Relaxed crystal structures

K2SnCl6 (P4/mnc), relaxed in PBE:
{"group": "P4/mnc", "cell": {"a": 7.208, "c": 10.525}, "sites": [["K", "4d", 0, 0.5, 0.25], ["Sn", "2a", 0, 0, 0], ["Cl", "4e", 0, 0, 0.2353], ["Cl", "8h", 0.1858, 0.2883, 0]]}

K2HfCl6 (P4/mnc), relaxed in PBE:
{"group": "P4/mnc", "cell": {"a": 7.228, "c": 10.516}, "sites": [["K", "4d", 0, 0.5, 0.25], ["Hf", "2a", 0, 0, 0], ["Cl", "4e", 0, 0, 0.2349], ["Cl", "8h", 0.1786, 0.2908, 0]]}

K3LuCl6 (P21/c), relaxed in PBE:
{"group": "P2_1/n", "cell": {"a": 7.472, "b": 7.909, "c": 10.771, "beta": 90.32}, "sites": [["Lu", "2a", 0, 0, 0], ["K", "2d", 0, 0, 0.5], ["K", "4e", 0.5261, 0.9283, 0.246], ["Cl", "4e", 0.1223, 0.0508, 0.2244], ["Cl", "4e", 0.7188, 0.1776, 0.0558], ["Cl", "4e", 0.1665, 0.2739, 0.9279]]}

K2BaCl4 (I-42d), relaxed in PBE:
{"group": "I-42d", "cell": {"a": 9.483, "c": 9.48}, "sites": [["Ba", "4a", 0, 0, 0], ["K", "8d", 0.61, 0.25, 0.125], ["Cl", "16e", 0.0642, 0.8191, 0.2971]]}

KLuCl4 (P2/c), relaxed in PBE:
{"group": "P2/c", "cell": {"a": 6.999, "b": 8.103, "c": 6.941, "beta": 92.59}, "sites": [["Lu", "2e", 0, 0.1455, 0.25], ["K", "2f", 0.5, 0.6633, 0.25], ["Cl", "4g", 0.1993, 0.904, 0.4402], ["Cl", "4g", 0.2405, 0.3539, 0.3745]]}

K3LuCl6 (R-3c), relaxed in PBE:
{"group": "R-3c", "cell": {"a": 12.33, "c": 14.972}, "sites": [["Lu", "6b", 0, 0, 0], ["K", "18e", 0.36, 0, 0.25], ["Cl", "36f", 0.1881, 0.0307, 0.0974]]}

KYbCl3 (Pnma), relaxed in PBE:
{"group": "Pnma", "cell": {"a": 7.662, "b": 10.567, "c": 7.352}, "sites": [["Yb", "4b", 0, 0, 0.5], ["K", "4c", 0.066, 0.25, 0.9791], ["Cl", "4c", 0.4682, 0.25, 0.1021], ["Cl", "8d", 0.2975, 0.0533, 0.6988]]}

Rb2KCl3 (P-3m1), relaxed in PBE:
{"group": "P-3m1", "cell": {"a": 4.66, "c": 11.432}, "sites": [["K", "1a", 0, 0, 0], ["Rb", "2d", "2/3", "1/3", 0.3281], ["Cl", "2d", "1/3", "2/3", 0.1562], ["Cl", "1b", 0, 0, 0.5]]}

K3LuCl6 (P21/c), relaxed in PBE:
{"group": "P2_1/c", "cell": {"a": 7.026, "b": 10.642, "c": 8.695, "beta": 109.11}, "sites": [["Lu", "2a", 0, 0, 0], ["K", "2c", 0, 0, 0.5], ["K", "4e", 0.5077, 0.2592, 0.1361], ["Cl", "4e", 0.849, 0.2259, 0.9774], ["Cl", "4e", 0.2745, 0.0525, 0.2829], ["Cl", "4e", 0.2507, 0.0723, 0.8533]]}

K3LuCl6 (R3), relaxed in PBE:
{"group": "R3", "cell": {"a": 7.653, "c": 19.706}, "sites": [["Lu", "3a", 0, 0, 0], ["K", "3a", 0, 0, 0.5075], ["K", "3a", 0, 0, 0.2962], ["K", "3a", 0, 0, 0.7891], ["Cl", "9b", 0.258, 0.3086, 0.0716], ["Cl", "9b", 0.7467, 0.7152, 0.9185]]}

K3LuCl6 (P-31c), relaxed in PBE:
{"group": "P-31c", "cell": {"a": 7.731, "c": 13.614}, "sites": [["Lu", "2c", "1/3", "2/3", 0.25], ["K", "2a", 0, 0, 0.25], ["K", "4f", "1/3", "2/3", 0.5473], ["Cl", "12i", 0.3229, 0.3892, 0.1365]]}

K3LuCl6 (R-3), relaxed in PBE:
{"group": "R-3", "cell": {"a": 7.506, "c": 21.363}, "sites": [["Lu", "3a", 0, 0, 0], ["K", "3b", 0, 0, 0.5], ["K", "6c", 0, 0, 0.2975], ["Cl", "18f", 0.249, 0.315, 0.0688]]}

KCdCl3 (Pnma), relaxed in PBE:
{"group": "Pnma", "cell": {"a": 9.089, "b": 4.071, "c": 14.805}, "sites": [["Cd", "4c", 0.1713, 0.25, 0.0525], ["K", "4c", 0.4371, 0.25, 0.8206], ["Cl", "4c", 0.2854, 0.25, 0.2091], ["Cl", "4c", 0.1669, 0.25, 0.4886], ["Cl", "4c", 0.0179, 0.25, 0.8993]]}
